Relaxed structures from a DFT study of B at the coincidence interface of Ir(111) with N-terminated TiN(111)

They can include metastable forms and reference structures, such as a clean host or a free molecule. Learned potentials proposed many of the starting structures, and made any amorphous part.

A periodic cell (BIr92N52Ti39), relaxed in r2SCAN with the first 42 atoms held:
184
Lattice="10.8748 0 0 -5.4374 9.4178 0 0.0246 1.0838 21.7513" pbc="T T T"
Ti 7.55 0.943 17.796
Ti -0.409 1.743 17.827
Ti 2.505 2.425 17.762
Ti 5.468 3.04 17.786
Ti 0.479 4.67 17.812
Ti 3.389 5.272 17.8
Ti 1.255 7.512 17.805
Ti 4.16 8.182 17.803
Ti -3.866 8.955 17.81
Ti -0.899 9.644 17.826
Ti 8.428 3.881 17.874
Ti 6.262 5.952 17.871
Ti -1.74 6.808 17.893
N 5.825 1.366 18.747
N 0.884 2.955 18.691
N 3.794 3.553 18.684
N -2.586 10.158 18.69
N 8.801 2.199 18.814
N 6.695 4.219 18.769
N -1.159 5.136 18.775
N 1.765 5.807 18.752
N 4.616 6.474 18.802
N -3.465 7.292 18.777
N -0.461 7.974 18.8
N 5.375 9.483 18.754
N 2.506 8.688 18.97
Ir 9.23 3.09 20.644
Ir 5.172 5.687 20.643
Ir -1.414 7.909 20.645
Ir 1.109 3.146 20.675
Ir 3.842 3.274 20.67
Ir 6.533 3.368 20.664
Ir -0.319 5.431 20.665
Ir 2.393 5.567 20.666
Ir 1.184 7.924 20.712
Ir 3.858 7.929 20.713
Ir 6.763 7.881 20.669
Ir 2.51 10.25 20.707
Ir 5.287 10.157 20.667
Ir -2.848 10.258 20.674
Ir -0.138 10.369 20.663
Ir 7.953 5.562 20.823
Ir -0.236 1.306 1.114
Ir 2.485 1.337 1.101
Ir 7.883 1.315 1.107
Ir 5.178 1.366 1.109
Ir 1.103 3.658 1.111
Ir 3.817 3.701 1.119
Ir 6.518 3.716 1.148
Ir -0.205 6.02 1.125
Ir 2.479 6.023 1.14
Ir 5.211 6.07 1.109
Ir -4.268 8.396 1.114
Ir -1.569 8.411 1.131
Ir 1.12 8.403 1.138
Ir 3.86 8.389 1.135
Ir -1.61 3.64 1.151
Ir -2.911 6.055 1.168
Ir 6.552 0.543 3.323
Ir 9.272 0.537 3.328
Ir 1.114 0.553 3.334
Ir 3.826 0.552 3.343
Ir -0.249 2.896 3.333
Ir 7.909 2.886 3.343
Ir 1.124 5.253 3.334
Ir 3.846 5.26 3.346
Ir 2.49 7.606 3.331
Ir 5.208 7.607 3.322
Ir 2.47 2.902 3.352
Ir 5.195 2.894 3.354
Ir -1.597 5.239 3.373
Ir 6.559 5.244 3.351
Ir -2.963 7.609 3.364
Ir -0.226 7.614 3.356
Ir -1.6 6.816 5.542
Ir 1.131 2.121 5.579
Ir 3.817 2.127 5.574
Ir 6.524 2.111 5.577
Ir 9.271 2.106 5.561
Ir 5.185 4.447 5.572
Ir 7.914 4.448 5.576
Ir -0.22 4.465 5.566
Ir 2.497 4.465 5.57
Ir 1.127 6.822 5.567
Ir 3.842 6.799 5.579
Ir 6.552 6.802 5.566
Ir -2.976 9.182 5.566
Ir -0.266 9.186 5.564
Ir 2.469 9.175 5.562
Ir 5.188 9.169 5.555
Ir -0.265 1.333 7.776
Ir 2.43 1.347 7.805
Ir 7.894 1.302 7.775
Ir 5.105 1.351 7.8
Ir -1.567 3.648 7.778
Ir 6.542 3.628 7.798
Ir 1.179 3.724 7.797
Ir 5.201 5.948 7.794
Ir -2.949 5.993 7.764
Ir 2.511 6.047 7.795
Ir -0.234 6.058 7.759
Ir -4.375 8.358 7.774
Ir -1.652 8.378 7.762
Ir 1.102 8.432 7.772
Ir 3.842 8.39 7.775
Ir 3.826 3.674 8.327
Ir 3.586 0.494 9.931
Ir 6.381 0.716 9.944
Ir 8.148 2.694 9.944
Ir -0.016 2.912 9.936
Ir 6.681 5.054 9.93
Ir -1.514 5.205 9.927
Ir 1.186 5.442 9.922
Ir -3.059 7.512 9.93
Ir -0.291 7.694 9.925
Ir 2.487 7.892 9.937
Ir -4.633 9.812 9.948
Ir 5.083 7.353 9.951
B 3.805 3.654 10.241
N 3.79 3.641 11.611
N 3.016 0.738 11.817
N 5.905 1.431 11.758
N 8.765 2.17 11.771
N 0.815 2.916 11.763
N 6.679 4.421 11.814
N 1.666 5.754 11.821
N 4.646 6.574 11.751
N 2.57 8.688 11.765
N 5.458 9.479 11.76
N -1.28 5.095 11.901
N -3.298 7.296 11.896
N -0.373 7.937 11.898
Ti 1.305 1.214 12.706
Ti 4.281 1.916 12.714
Ti 7.117 2.71 12.711
Ti 2.052 4.067 12.72
Ti 5.031 4.941 12.734
Ti 2.938 7.004 12.715
Ti -0.857 3.368 12.763
Ti 7.935 5.603 12.807
Ti 0.018 6.242 12.802
Ti 5.874 7.794 12.764
Ti -2.018 8.47 12.796
Ti 0.903 9.174 12.761
Ti 3.784 9.923 12.789
N 2.527 2.433 14.049
N 3.373 5.316 14.049
N 7.544 0.966 14.076
N -0.412 1.71 14.072
N 5.453 3.142 14.055
N 8.368 3.869 14.109
N 0.428 4.59 14.096
N 6.278 6.056 14.099
N -1.664 6.773 14.142
N 1.286 7.487 14.101
N 4.202 8.222 14.072
N -3.757 8.96 14.101
N -0.809 9.667 14.086
Ti 3.793 3.632 15.227
Ti 5.879 1.415 15.269
Ti 8.757 2.167 15.297
Ti 0.825 2.91 15.254
Ti 6.694 4.328 15.302
Ti -1.241 5.082 15.323
Ti 1.738 5.809 15.282
Ti 4.622 6.553 15.283
Ti -3.359 7.251 15.321
Ti -0.389 7.967 15.319
Ti 2.54 8.685 15.288
Ti 5.417 9.46 15.282
Ti -2.506 10.158 15.262
N 1.25 1.22 16.448
N 4.189 1.924 16.433
N 2.118 4.113 16.437
N 7.123 2.642 16.489
N -0.832 3.391 16.481
N 5.031 4.824 16.464
N 7.95 5.559 16.522
N 0.025 6.291 16.491
N 2.939 7.011 16.501
N 5.841 7.74 16.49
N -2.091 8.454 16.48
N 0.853 9.172 16.5
N 3.763 9.904 16.503

A periodic cell (BIr92N52Ti39), relaxed in r2SCAN with the first 42 atoms held:
184
Lattice="10.8748 0 0 -5.4374 9.4178 0 0.0246 1.0838 21.7513" pbc="T T T"
Ti 7.55 0.943 17.796
Ti -0.409 1.743 17.827
Ti 2.505 2.425 17.762
Ti 5.468 3.04 17.786
Ti 0.479 4.67 17.812
Ti 3.389 5.272 17.8
Ti 1.255 7.512 17.805
Ti 4.16 8.182 17.803
Ti -3.866 8.955 17.81
Ti -0.899 9.644 17.826
Ti 8.428 3.881 17.874
Ti 6.262 5.952 17.871
Ti -1.74 6.808 17.893
N 5.825 1.366 18.747
N 0.884 2.955 18.691
N 3.794 3.553 18.684
N -2.586 10.158 18.69
N 8.801 2.199 18.814
N 6.695 4.219 18.769
N -1.159 5.136 18.775
N 1.765 5.807 18.752
N 4.616 6.474 18.802
N -3.465 7.292 18.777
N -0.461 7.974 18.8
N 5.375 9.483 18.754
N 2.506 8.688 18.97
Ir 9.23 3.09 20.644
Ir 5.172 5.687 20.643
Ir -1.414 7.909 20.645
Ir 1.109 3.146 20.675
Ir 3.842 3.274 20.67
Ir 6.533 3.368 20.664
Ir -0.319 5.431 20.665
Ir 2.393 5.567 20.666
Ir 1.184 7.924 20.712
Ir 3.858 7.929 20.713
Ir 6.763 7.881 20.669
Ir 2.51 10.25 20.707
Ir 5.287 10.157 20.667
Ir -2.848 10.258 20.674
Ir -0.138 10.369 20.663
Ir 7.953 5.562 20.823
Ir -0.221 1.303 1.113
Ir 2.502 1.333 1.108
Ir 7.901 1.314 1.112
Ir 5.196 1.363 1.112
Ir 1.12 3.655 1.115
Ir 3.836 3.699 1.114
Ir -0.19 6.021 1.115
Ir 2.496 6.021 1.141
Ir 5.229 6.068 1.107
Ir -4.249 8.394 1.112
Ir -1.548 8.409 1.117
Ir 1.135 8.401 1.141
Ir 3.878 8.387 1.136
Ir -1.584 3.637 1.16
Ir 6.535 3.708 1.158
Ir -2.883 6.06 1.163
Ir 1.147 0.546 3.336
Ir 6.582 0.538 3.322
Ir 9.303 0.535 3.327
Ir -0.215 2.891 3.342
Ir 2.502 2.894 3.345
Ir 1.159 5.249 3.337
Ir 6.593 5.248 3.34
Ir 3.879 5.258 3.344
Ir 2.518 7.603 3.329
Ir 5.239 7.607 3.324
Ir 3.852 0.547 3.363
Ir 5.224 2.887 3.356
Ir 7.935 2.885 3.35
Ir -1.57 5.252 3.373
Ir -2.93 7.608 3.363
Ir -0.201 7.611 3.355
Ir 1.163 2.11 5.568
Ir 3.859 2.09 5.602
Ir 6.582 2.094 5.564
Ir 9.319 2.103 5.556
Ir 5.239 4.443 5.559
Ir 7.964 4.448 5.576
Ir -0.186 4.462 5.555
Ir 2.525 4.458 5.558
Ir -1.559 6.826 5.564
Ir 1.164 6.821 5.563
Ir 3.887 6.807 5.567
Ir 6.601 6.805 5.561
Ir -2.932 9.189 5.602
Ir -0.219 9.176 5.568
Ir 2.519 9.168 5.562
Ir 5.238 9.171 5.565
Ir -0.195 1.334 7.756
Ir 5.243 1.321 7.792
Ir 7.976 1.294 7.773
Ir 6.61 3.622 7.794
Ir -1.516 3.65 7.768
Ir 1.237 3.707 7.793
Ir 3.922 3.658 7.76
Ir 5.258 5.941 7.77
Ir -2.894 5.999 7.768
Ir -0.173 6.046 7.772
Ir 2.564 6.061 7.779
Ir -4.296 8.359 7.792
Ir -1.603 8.395 7.816
Ir 1.141 8.419 7.789
Ir 3.899 8.377 7.782
Ir 2.581 1.31 8.114
Ir 6.501 0.675 9.928
Ir 8.189 2.702 9.943
Ir 0.015 2.914 9.949
Ir 6.722 5.037 9.921
Ir -1.485 5.203 9.93
Ir 1.239 5.42 9.945
Ir -3.03 7.492 9.93
Ir -0.264 7.678 9.914
Ir 2.518 7.83 9.938
Ir 2.77 3.244 9.971
Ir 5.081 7.244 9.959
Ir -4.783 9.74 9.963
B 2.509 1.136 10.395
N 2.956 0.742 11.706
N 5.835 1.418 11.682
N 3.718 3.634 11.704
N 2.532 8.681 11.748
N 8.733 2.172 11.791
N 0.742 2.908 11.831
N 6.643 4.417 11.806
N 4.596 6.559 11.767
N 5.364 9.45 11.802
N -1.315 5.101 11.911
N 1.618 5.775 11.864
N -3.338 7.292 11.878
N -0.428 7.957 11.86
Ti 1.187 1.2 12.743
Ti 4.25 1.952 12.679
Ti 7.065 2.705 12.679
Ti 2.053 4.072 12.724
Ti 4.936 4.858 12.677
Ti 2.897 7.009 12.746
Ti 0.854 9.182 12.728
Ti -0.915 3.38 12.787
Ti 7.889 5.603 12.805
Ti -0.03 6.263 12.806
Ti 5.826 7.766 12.759
Ti -2.068 8.482 12.752
Ti 3.722 9.916 12.814
N 5.421 3.137 14.037
N 7.496 0.961 14.065
N -0.449 1.706 14.083
N 2.48 2.418 14.059
N 8.329 3.869 14.108
N 0.388 4.604 14.123
N 3.342 5.315 14.065
N 6.253 6.057 14.109
N -1.701 6.777 14.136
N 1.243 7.498 14.099
N 4.165 8.214 14.083
N -3.785 8.957 14.088
N -0.86 9.678 14.059
Ti 3.763 3.631 15.24
Ti -2.531 10.163 15.242
Ti 5.849 1.411 15.251
Ti 8.734 2.163 15.296
Ti 0.792 2.917 15.264
Ti 6.66 4.326 15.284
Ti -1.285 5.097 15.331
Ti 1.695 5.811 15.288
Ti 4.604 6.549 15.286
Ti -3.373 7.272 15.321
Ti -0.416 7.968 15.31
Ti 2.5 8.682 15.296
Ti 5.388 9.45 15.289
N 1.232 1.221 16.446
N 4.17 1.924 16.429
N 2.097 4.114 16.44
N 7.099 2.639 16.482
N -0.855 3.393 16.482
N 5.013 4.822 16.464
N 7.929 5.56 16.52
N 0.002 6.297 16.494
N 2.922 7.01 16.5
N 5.824 7.738 16.493
N -2.111 8.46 16.477
N 0.831 9.175 16.499
N 3.743 9.904 16.506

A periodic cell (BIr93N52Ti39), relaxed in r2SCAN with the first 42 atoms held:
185
Lattice="10.8748 0 0 -5.4374 9.4178 0 0.0246 1.0838 21.7513" pbc="T T T"
Ti 7.55 0.943 17.796
Ti -0.409 1.743 17.827
Ti 2.505 2.425 17.762
Ti 5.468 3.04 17.786
Ti 0.479 4.67 17.812
Ti 3.389 5.272 17.8
Ti 1.255 7.512 17.805
Ti 4.16 8.182 17.803
Ti -3.866 8.955 17.81
Ti -0.899 9.644 17.826
Ti 8.428 3.881 17.874
Ti 6.262 5.952 17.871
Ti -1.74 6.808 17.893
N 5.825 1.366 18.747
N 0.884 2.955 18.691
N 3.794 3.553 18.684
N -2.586 10.158 18.69
N 8.801 2.199 18.814
N 6.695 4.219 18.769
N -1.159 5.136 18.775
N 1.765 5.807 18.752
N 4.616 6.474 18.802
N -3.465 7.292 18.777
N -0.461 7.974 18.8
N 5.375 9.483 18.754
N 2.506 8.688 18.97
Ir 9.23 3.09 20.644
Ir 5.172 5.687 20.643
Ir -1.414 7.909 20.645
Ir 1.109 3.146 20.675
Ir 3.842 3.274 20.67
Ir 6.533 3.368 20.664
Ir -0.319 5.431 20.665
Ir 2.393 5.567 20.666
Ir 1.184 7.924 20.712
Ir 3.858 7.929 20.713
Ir 6.763 7.881 20.669
Ir 2.51 10.25 20.707
Ir 5.287 10.157 20.667
Ir -2.848 10.258 20.674
Ir -0.138 10.369 20.663
Ir 7.953 5.562 20.823
Ir -0.235 1.305 1.111
Ir 2.486 1.336 1.099
Ir 7.886 1.315 1.106
Ir 5.181 1.365 1.106
Ir -1.606 3.641 1.147
Ir 1.104 3.656 1.108
Ir 3.82 3.702 1.111
Ir 6.521 3.716 1.144
Ir -0.206 6.021 1.104
Ir 2.48 6.024 1.136
Ir -2.899 6.061 1.149
Ir 5.215 6.073 1.105
Ir -4.265 8.397 1.11
Ir -1.566 8.405 1.113
Ir 1.119 8.402 1.133
Ir 3.861 8.39 1.133
Ir 1.117 0.55 3.329
Ir 3.827 0.542 3.326
Ir 6.559 0.54 3.314
Ir 9.277 0.539 3.324
Ir -0.248 2.897 3.33
Ir 2.467 2.901 3.331
Ir 5.204 2.891 3.336
Ir 7.917 2.889 3.335
Ir 1.12 5.259 3.32
Ir 3.851 5.269 3.328
Ir 6.573 5.252 3.328
Ir -0.23 7.612 3.35
Ir 2.489 7.611 3.322
Ir 5.213 7.613 3.315
Ir -1.595 5.246 3.363
Ir -2.955 7.608 3.357
Ir 3.834 2.096 5.513
Ir 2.478 4.49 5.512
Ir 5.217 4.468 5.513
Ir -0.257 9.173 5.55
Ir 1.12 2.115 5.564
Ir 6.548 2.102 5.552
Ir 9.278 2.105 5.561
Ir -0.224 4.465 5.562
Ir 7.928 4.457 5.571
Ir -1.598 6.817 5.565
Ir 1.121 6.83 5.554
Ir 3.852 6.822 5.561
Ir 6.567 6.809 5.553
Ir -2.974 9.179 5.571
Ir 2.476 9.176 5.559
Ir 5.193 9.174 5.556
Ir 3.827 3.659 7.626
Ir -0.258 1.332 7.776
Ir 5.136 1.313 7.752
Ir 7.901 1.3 7.778
Ir 2.435 1.353 7.794
Ir 6.561 3.605 7.762
Ir -1.568 3.659 7.789
Ir 1.188 3.73 7.785
Ir -2.952 5.984 7.795
Ir 5.176 5.969 7.776
Ir -0.224 6.057 7.787
Ir 2.492 6.091 7.753
Ir -4.365 8.345 7.788
Ir -1.658 8.394 7.792
Ir 1.096 8.424 7.776
Ir 3.844 8.397 7.774
B 4.805 4.185 9.37
Ir 6.368 0.72 9.933
Ir 0.004 2.908 9.938
Ir -1.493 5.206 9.94
Ir 1.261 5.399 9.93
Ir -3.054 7.513 9.944
Ir -0.294 7.697 9.941
Ir 2.481 7.89 9.942
Ir 3.601 0.593 9.961
Ir 8.164 2.696 9.951
Ir 3.033 3.306 10.018
Ir 6.57 5.014 9.95
Ir 5.081 7.368 9.956
Ir -4.642 9.793 9.959
N 5.922 1.417 11.772
N 8.759 2.167 11.783
N 0.802 2.886 11.796
N 3.764 3.643 11.826
N 4.634 6.592 11.777
N 2.564 8.687 11.768
N 5.446 9.471 11.771
N 2.989 0.7 11.861
N 6.676 4.402 11.86
N -1.279 5.089 11.91
N 1.661 5.77 11.853
N -3.311 7.293 11.906
N -0.374 7.936 11.908
Ti 1.28 1.195 12.746
Ti 4.256 1.926 12.659
Ti 7.112 2.694 12.73
Ti 2.07 4.073 12.727
Ti 4.992 4.9 12.705
Ti 2.936 7.012 12.731
Ti -0.863 3.361 12.773
Ti 7.928 5.597 12.788
Ti 0.012 6.241 12.801
Ti 5.862 7.786 12.78
Ti -2.021 8.451 12.806
Ti 0.906 9.167 12.775
Ti 3.778 9.921 12.801
N 7.539 0.963 14.085
N -0.419 1.707 14.084
N 2.508 2.422 14.085
N 5.448 3.129 14.081
N 8.364 3.868 14.12
N 0.416 4.593 14.119
N 3.371 5.323 14.083
N 6.282 6.053 14.12
N 1.277 7.487 14.113
N 4.196 8.22 14.084
N -3.761 8.948 14.119
N -0.817 9.661 14.105
N -1.669 6.767 14.155
Ti 3.79 3.625 15.245
Ti 5.873 1.407 15.274
Ti 8.754 2.163 15.304
Ti 0.81 2.91 15.268
Ti 6.696 4.337 15.307
Ti -1.26 5.084 15.332
Ti 1.723 5.811 15.293
Ti 4.619 6.552 15.294
Ti -3.358 7.262 15.33
Ti -0.383 7.954 15.331
Ti 2.536 8.686 15.3
Ti 5.41 9.455 15.295
Ti -2.505 10.15 15.269
N 4.187 1.923 16.439
N 2.113 4.112 16.442
N 1.247 1.219 16.453
N 7.117 2.641 16.491
N -0.836 3.39 16.487
N 5.028 4.822 16.469
N 7.944 5.555 16.529
N 0.021 6.291 16.501
N 2.937 7.007 16.505
N 5.838 7.736 16.497
N -2.093 8.454 16.488
N 0.848 9.171 16.506
N 3.76 9.903 16.511

A periodic cell (BIr93N52Ti39), relaxed in r2SCAN with the first 42 atoms held:
185
Lattice="10.8748 0 0 -5.4374 9.4178 0 0.0246 1.0838 21.7513" pbc="T T T"
Ti 7.55 0.943 17.796
Ti -0.409 1.743 17.827
Ti 2.505 2.425 17.762
Ti 5.468 3.04 17.786
Ti 0.479 4.67 17.812
Ti 3.389 5.272 17.8
Ti 1.255 7.512 17.805
Ti 4.16 8.182 17.803
Ti -3.866 8.955 17.81
Ti -0.899 9.644 17.826
Ti 8.428 3.881 17.874
Ti 6.262 5.952 17.871
Ti -1.74 6.808 17.893
N 5.825 1.366 18.747
N 0.884 2.955 18.691
N 3.794 3.553 18.684
N -2.586 10.158 18.69
N 8.801 2.199 18.814
N 6.695 4.219 18.769
N -1.159 5.136 18.775
N 1.765 5.807 18.752
N 4.616 6.474 18.802
N -3.465 7.292 18.777
N -0.461 7.974 18.8
N 5.375 9.483 18.754
N 2.506 8.688 18.97
Ir 9.23 3.09 20.644
Ir 5.172 5.687 20.643
Ir -1.414 7.909 20.645
Ir 1.109 3.146 20.675
Ir 3.842 3.274 20.67
Ir 6.533 3.368 20.664
Ir -0.319 5.431 20.665
Ir 2.393 5.567 20.666
Ir 1.184 7.924 20.712
Ir 3.858 7.929 20.713
Ir 6.763 7.881 20.669
Ir 2.51 10.25 20.707
Ir 5.287 10.157 20.667
Ir -2.848 10.258 20.674
Ir -0.138 10.369 20.663
Ir 7.953 5.562 20.823
Ir -0.223 1.31 1.109
Ir 2.501 1.342 1.101
Ir 7.897 1.322 1.102
Ir 5.196 1.371 1.106
Ir -1.594 3.645 1.142
Ir 1.118 3.663 1.107
Ir 3.836 3.711 1.107
Ir 6.53 3.722 1.145
Ir -0.19 6.03 1.109
Ir 2.495 6.033 1.135
Ir -2.884 6.067 1.149
Ir 5.229 6.079 1.101
Ir -4.251 8.403 1.107
Ir -1.547 8.415 1.111
Ir 1.134 8.41 1.136
Ir 3.874 8.396 1.133
Ir 6.583 0.548 3.321
Ir 9.299 0.55 3.317
Ir 1.141 0.566 3.324
Ir 3.851 0.561 3.344
Ir -0.22 2.911 3.321
Ir 2.501 2.921 3.32
Ir 5.232 2.901 3.335
Ir 7.942 2.901 3.334
Ir 1.155 5.267 3.329
Ir 3.879 5.275 3.331
Ir 6.597 5.265 3.325
Ir -2.928 7.619 3.342
Ir 2.516 7.618 3.325
Ir 5.237 7.623 3.314
Ir -1.569 5.26 3.351
Ir -0.2 7.625 3.351
Ir 1.175 2.14 5.541
Ir 3.881 2.141 5.534
Ir 6.582 2.121 5.548
Ir 9.306 2.126 5.535
Ir -0.191 4.49 5.543
Ir 2.524 4.499 5.542
Ir 5.237 4.467 5.533
Ir 6.602 6.814 5.533
Ir 5.224 9.195 5.544
Ir 7.961 4.473 5.558
Ir -1.56 6.841 5.551
Ir 1.165 6.845 5.56
Ir 3.887 6.835 5.569
Ir -2.936 9.194 5.551
Ir -0.22 9.198 5.561
Ir 2.51 9.187 5.561
Ir -0.211 1.439 7.698
Ir 3.904 3.705 7.745
Ir 5.275 5.961 7.744
Ir -4.342 8.395 7.734
Ir 7.93 1.332 7.753
Ir 2.494 1.41 7.768
Ir 5.199 1.371 7.794
Ir 6.597 3.647 7.781
Ir -1.546 3.689 7.757
Ir 1.218 3.768 7.78
Ir -2.906 6.018 7.762
Ir -0.188 6.082 7.773
Ir 2.562 6.109 7.782
Ir -1.601 8.413 7.768
Ir 1.131 8.45 7.784
Ir 3.891 8.433 7.81
B -3.69 9.56 9.406
Ir 6.478 0.705 9.934
Ir 0.019 2.919 9.932
Ir 2.776 3.165 9.931
Ir 6.728 5.033 9.933
Ir -1.471 5.197 9.936
Ir 1.236 5.408 9.935
Ir -3.065 7.493 9.947
Ir -0.28 7.707 9.932
Ir 5.278 9.616 9.932
Ir 3.642 0.604 9.987
Ir 8.202 2.692 9.952
Ir 4.956 7.069 9.995
Ir 2.472 7.855 9.956
N 5.883 1.385 11.743
N 3.707 3.599 11.684
N 8.727 2.165 11.815
N 0.753 2.843 11.809
N 6.636 4.393 11.809
N 4.575 6.506 11.822
N 2.532 8.658 11.792
N 2.913 0.692 11.868
N -1.313 5.075 11.916
N 1.624 5.749 11.855
N -3.352 7.257 11.894
N -0.401 7.917 11.902
N 5.389 9.454 11.889
Ti 4.212 1.903 12.629
Ti 7.058 2.683 12.7
Ti 2.04 4.037 12.689
Ti 4.923 4.803 12.694
Ti 1.24 1.183 12.803
Ti -0.902 3.353 12.788
Ti 7.883 5.568 12.818
Ti -0.026 6.226 12.812
Ti 2.886 6.976 12.775
Ti 5.816 7.738 12.769
Ti -2.065 8.433 12.775
Ti 0.862 9.148 12.784
Ti 3.712 9.903 12.831
N 5.412 3.115 14.05
N 7.503 0.948 14.093
N -0.453 1.697 14.11
N 2.488 2.409 14.072
N 8.331 3.855 14.117
N 0.393 4.577 14.121
N 3.337 5.289 14.075
N 6.251 6.03 14.122
N -1.699 6.754 14.15
N 1.247 7.471 14.119
N 4.163 8.195 14.109
N -3.789 8.923 14.122
N -0.849 9.646 14.092
Ti 3.756 3.605 15.231
Ti 5.848 1.4 15.267
Ti 8.728 2.155 15.307
Ti 0.784 2.904 15.279
Ti 6.672 4.33 15.304
Ti -1.281 5.077 15.338
Ti 1.698 5.791 15.293
Ti 4.608 6.529 15.299
Ti -3.375 7.256 15.327
Ti -0.408 7.941 15.325
Ti 2.505 8.666 15.313
Ti 5.383 9.435 15.31
Ti -2.518 10.131 15.268
N 4.171 1.912 16.438
N 2.098 4.1 16.444
N 1.233 1.21 16.453
N 7.095 2.632 16.489
N -0.853 3.384 16.49
N 5.013 4.811 16.467
N 7.929 5.544 16.528
N 0.004 6.283 16.501
N 2.923 6.995 16.506
N 5.824 7.725 16.5
N -2.108 8.447 16.488
N 0.831 9.165 16.506
N 3.744 9.895 16.516

A periodic cell (BIr93N52Ti39), relaxed in r2SCAN with the first 42 atoms held:
185
Lattice="10.8748 0 0 -5.4374 9.4178 0 0.0246 1.0838 21.7513" pbc="T T T"
Ti 7.55 0.943 17.796
Ti -0.409 1.743 17.827
Ti 2.505 2.425 17.762
Ti 5.468 3.04 17.786
Ti 0.479 4.67 17.812
Ti 3.389 5.272 17.8
Ti 1.255 7.512 17.805
Ti 4.16 8.182 17.803
Ti -3.866 8.955 17.81
Ti -0.899 9.644 17.826
Ti 8.428 3.881 17.874
Ti 6.262 5.952 17.871
Ti -1.74 6.808 17.893
N 5.825 1.366 18.747
N 0.884 2.955 18.691
N 3.794 3.553 18.684
N -2.586 10.158 18.69
N 8.801 2.199 18.814
N 6.695 4.219 18.769
N -1.159 5.136 18.775
N 1.765 5.807 18.752
N 4.616 6.474 18.802
N -3.465 7.292 18.777
N -0.461 7.974 18.8
N 5.375 9.483 18.754
N 2.506 8.688 18.97
Ir 9.23 3.09 20.644
Ir 5.172 5.687 20.643
Ir -1.414 7.909 20.645
Ir 1.109 3.146 20.675
Ir 3.842 3.274 20.67
Ir 6.533 3.368 20.664
Ir -0.319 5.431 20.665
Ir 2.393 5.567 20.666
Ir 1.184 7.924 20.712
Ir 3.858 7.929 20.713
Ir 6.763 7.881 20.669
Ir 2.51 10.25 20.707
Ir 5.287 10.157 20.667
Ir -2.848 10.258 20.674
Ir -0.138 10.369 20.663
Ir 7.953 5.562 20.823
Ir -0.232 1.308 1.111
Ir 2.491 1.34 1.099
Ir 7.89 1.32 1.105
Ir 5.185 1.37 1.107
Ir -1.6 3.644 1.14
Ir 1.108 3.659 1.108
Ir 3.824 3.705 1.114
Ir 6.524 3.72 1.147
Ir -0.199 6.025 1.109
Ir 2.485 6.028 1.137
Ir -2.894 6.064 1.147
Ir 5.218 6.075 1.105
Ir -4.261 8.4 1.109
Ir -1.559 8.416 1.115
Ir 1.125 8.406 1.134
Ir 3.866 8.393 1.131
Ir 6.564 0.548 3.312
Ir 9.281 0.545 3.322
Ir 1.122 0.558 3.325
Ir 3.833 0.558 3.34
Ir -0.242 2.901 3.332
Ir 2.475 2.909 3.334
Ir 5.211 2.904 3.342
Ir 7.923 2.896 3.333
Ir 1.133 5.26 3.326
Ir 3.858 5.273 3.337
Ir 6.573 5.26 3.331
Ir -0.22 7.613 3.336
Ir 2.497 7.615 3.323
Ir 5.218 7.617 3.316
Ir -1.591 5.253 3.356
Ir -2.952 7.617 3.35
Ir 3.833 2.124 5.534
Ir 6.556 2.12 5.545
Ir 2.478 4.489 5.534
Ir -1.587 6.83 5.539
Ir 6.573 6.822 5.546
Ir -0.253 9.174 5.531
Ir 1.13 2.13 5.568
Ir 9.285 2.115 5.553
Ir -0.22 4.48 5.555
Ir 5.208 4.468 5.553
Ir 7.938 4.466 5.558
Ir 1.133 6.842 5.553
Ir 3.856 6.828 5.559
Ir -2.963 9.195 5.57
Ir 2.485 9.184 5.555
Ir 5.197 9.181 5.551
Ir 5.243 1.335 7.711
Ir 3.861 3.789 7.75
Ir -0.253 1.335 7.777
Ir 2.415 1.344 7.781
Ir 7.932 1.313 7.776
Ir -1.559 3.664 7.771
Ir 6.599 3.665 7.771
Ir 1.173 3.754 7.784
Ir -2.932 6.015 7.764
Ir 5.239 5.991 7.77
Ir -0.212 6.082 7.771
Ir 2.523 6.093 7.776
Ir -4.349 8.382 7.777
Ir -1.641 8.39 7.776
Ir 1.106 8.444 7.778
Ir 3.859 8.402 7.772
B 4.052 2.252 9.079
Ir 6.403 0.701 9.941
Ir 8.141 2.714 9.949
Ir -0.048 2.919 9.937
Ir 6.694 5.042 9.932
Ir -1.513 5.226 9.935
Ir 1.199 5.432 9.92
Ir -3.075 7.495 9.937
Ir -0.301 7.715 9.943
Ir 2.484 7.878 9.934
Ir 3.556 0.513 10.05
Ir 5.079 7.326 9.953
Ir -4.676 9.782 9.967
Ir 2.627 3.204 10.117
N 5.914 1.406 11.774
N 8.757 2.165 11.778
N 0.82 2.889 11.779
N 3.733 3.635 11.759
N 6.661 4.399 11.813
N 4.624 6.56 11.755
N 2.556 8.674 11.77
N 5.436 9.459 11.781
N 2.962 0.664 11.922
N -1.295 5.081 11.91
N 1.647 5.751 11.85
N -3.316 7.265 11.903
N -0.379 7.925 11.915
Ti 4.241 1.924 12.646
Ti 7.101 2.688 12.72
Ti 4.96 4.863 12.672
Ti 2.923 6.993 12.723
Ti 1.26 1.178 12.782
Ti -0.868 3.359 12.774
Ti 2.076 4.069 12.775
Ti 7.91 5.575 12.815
Ti 0.008 6.226 12.795
Ti 5.852 7.763 12.767
Ti -2.028 8.415 12.83
Ti 0.9 9.161 12.779
Ti 3.77 9.913 12.796
N 7.534 0.954 14.082
N -0.425 1.702 14.082
N 2.506 2.413 14.083
N 5.436 3.123 14.061
N 8.358 3.857 14.11
N 0.41 4.588 14.123
N 3.36 5.311 14.073
N 6.269 6.04 14.116
N 1.272 7.478 14.115
N 4.189 8.208 14.079
N -3.774 8.931 14.126
N -0.819 9.652 14.111
N -1.677 6.754 14.16
Ti 3.789 3.616 15.243
Ti 5.867 1.401 15.268
Ti 8.75 2.159 15.297
Ti 0.802 2.906 15.276
Ti 6.688 4.332 15.302
Ti -1.262 5.08 15.334
Ti 1.718 5.807 15.296
Ti 4.616 6.537 15.286
Ti -3.369 7.26 15.332
Ti -0.39 7.948 15.334
Ti 2.532 8.679 15.298
Ti 5.403 9.444 15.294
Ti -2.509 10.149 15.271
N 4.185 1.917 16.441
N 2.11 4.107 16.444
N 1.242 1.214 16.454
N 7.112 2.636 16.487
N -0.841 3.386 16.489
N 5.025 4.816 16.468
N 7.939 5.55 16.529
N 0.019 6.287 16.502
N 2.935 7.004 16.504
N 5.833 7.731 16.497
N -2.096 8.448 16.489
N 0.847 9.168 16.505
N 3.755 9.898 16.511
